Relaxed surfaces of LaCoSn2 (Cmcm)

Miller indices refer to the conventional cell with roughly a = 4.6 Å, b = 17.9 Å, c = 4.5 Å. A slab's termination, or an adsorbate's site, needn't be the most stable one. Unless it was free, the lattice is the bulk crystal's, which may come from another functional.

A (110) slab (12 Co, 12 La and 24 Sn atoms), relaxed in r2SCAN:
48
Lattice="9.0455 0 0 -0.0118 9.5819 0 0 0 27.7882" pbc="T T F"
La 1.177 2.026 8.162
La 5.7 2.026 8.162
Sn 3.435 4.539 8.205
Sn 7.958 4.539 8.205
Co 1.14 5.755 8.753
Co 5.663 5.755 8.753
Sn 1.165 8.294 8.815
Sn 5.688 8.294 8.815
Sn 3.436 0.174 9.925
Sn 7.959 0.174 9.925
Co 3.39 2.694 10.155
Co 7.913 2.694 10.155
Sn 1.145 3.994 10.658
Sn 5.668 3.994 10.658
La 3.416 6.533 11.025
La 7.939 6.533 11.025
La 1.165 0.951 12.308
La 5.687 0.951 12.308
Sn 3.415 3.477 12.757
Sn 7.938 3.477 12.757
Co 1.152 4.766 13.129
Co 5.675 4.766 13.129
Sn 1.157 7.231 13.491
Sn 5.68 7.231 13.491
Sn 3.416 8.803 14.298
Sn 7.939 8.803 14.298
Co 3.433 1.686 14.659
Co 7.956 1.686 14.659
Sn 1.17 2.975 15.031
Sn 5.693 2.975 15.031
La 3.421 5.5 15.481
La 7.943 5.5 15.481
La 1.157 9.5 16.763
La 5.68 9.5 16.763
Sn 3.44 2.457 17.13
Sn 7.963 2.457 17.13
Co 1.195 3.758 17.633
Co 5.718 3.758 17.633
Sn 1.149 6.278 17.863
Sn 5.672 6.278 17.863
Co 3.445 0.697 19.035
Co 7.968 0.697 19.035
Sn 3.408 7.739 18.973
Sn 7.931 7.739 18.973
Sn 1.15 1.913 19.583
Sn 5.672 1.913 19.583
La 3.408 4.425 19.627
La 7.931 4.425 19.627

A (100) slab (20 Co, 20 La and 40 Sn atoms), relaxed in r2SCAN:
80
Lattice="9.0455 0 0 -4.5216 18.6483 0 0 0 24.8461" pbc="T T F"
Sn -1.075 4.636 7.645
Sn 3.448 4.636 7.645
Sn -3.353 13.886 7.617
Sn 1.17 13.886 7.617
Sn 1.158 8.373 7.847
Sn 5.681 8.373 7.847
Sn -1.098 10.061 7.843
Sn 3.425 10.061 7.843
Co -1.092 12.61 7.873
Co 3.431 12.61 7.873
La -1.094 16.213 7.916
La 3.429 16.213 7.916
Co 1.191 5.828 8.074
Co 5.714 5.828 8.074
La 1.171 2.323 8.256
La 5.694 2.323 8.256
Sn -3.354 17.904 9.562
Sn 1.169 17.904 9.562
Co 3.372 3.398 10.029
Co 7.895 3.398 10.029
Co -3.362 15.348 9.982
Co 1.161 15.348 9.982
La -1.117 7.19 10.145
La 3.406 7.19 10.145
La 1.165 11.343 10.145
La 5.688 11.343 10.145
Sn -1.09 13.926 10.099
Sn 3.432 13.926 10.099
Sn 1.124 4.664 10.379
Sn 5.647 4.664 10.379
Sn 3.423 0.901 10.52
Sn 7.946 0.901 10.52
La -1.102 16.623 12.154
La 3.421 16.623 12.154
Sn 1.155 8.497 12.309
Sn 5.678 8.497 12.309
Co -1.095 12.677 12.3
Co 3.428 12.677 12.3
Sn -3.353 14.049 12.331
Sn 1.17 14.049 12.331
Sn -1.12 4.653 12.515
Sn 3.403 4.653 12.515
Co 1.145 6.025 12.546
Co 5.668 6.025 12.546
Sn -1.105 10.206 12.537
Sn 3.418 10.206 12.537
La 1.152 2.079 12.692
La 5.675 2.079 12.692
Sn -3.372 17.801 14.326
Sn 1.15 17.801 14.326
Sn -1.074 14.038 14.467
Sn 3.449 14.038 14.467
Sn 1.141 4.777 14.748
Sn 5.664 4.777 14.748
La -1.115 7.359 14.701
La 3.408 7.359 14.701
La 1.167 11.513 14.701
La 5.69 11.513 14.701
Co -3.321 15.304 14.817
Co 1.201 15.304 14.817
Co 3.412 3.354 14.864
Co 7.935 3.354 14.864
Sn 3.404 0.798 15.284
Sn 7.927 0.798 15.284
La -1.121 16.379 16.59
La 3.402 16.379 16.59
Co -1.14 12.874 16.772
Co 3.383 12.874 16.772
La 1.145 2.489 16.93
La 5.667 2.489 16.93
Co 1.142 6.092 16.973
Co 5.665 6.092 16.973
Sn 1.149 8.641 17.003
Sn 5.671 8.641 17.003
Sn -1.108 10.329 16.999
Sn 3.415 10.329 16.999
Sn -1.119 4.816 17.23
Sn 3.403 4.816 17.23
Sn -3.398 14.066 17.201
Sn 1.125 14.066 17.201
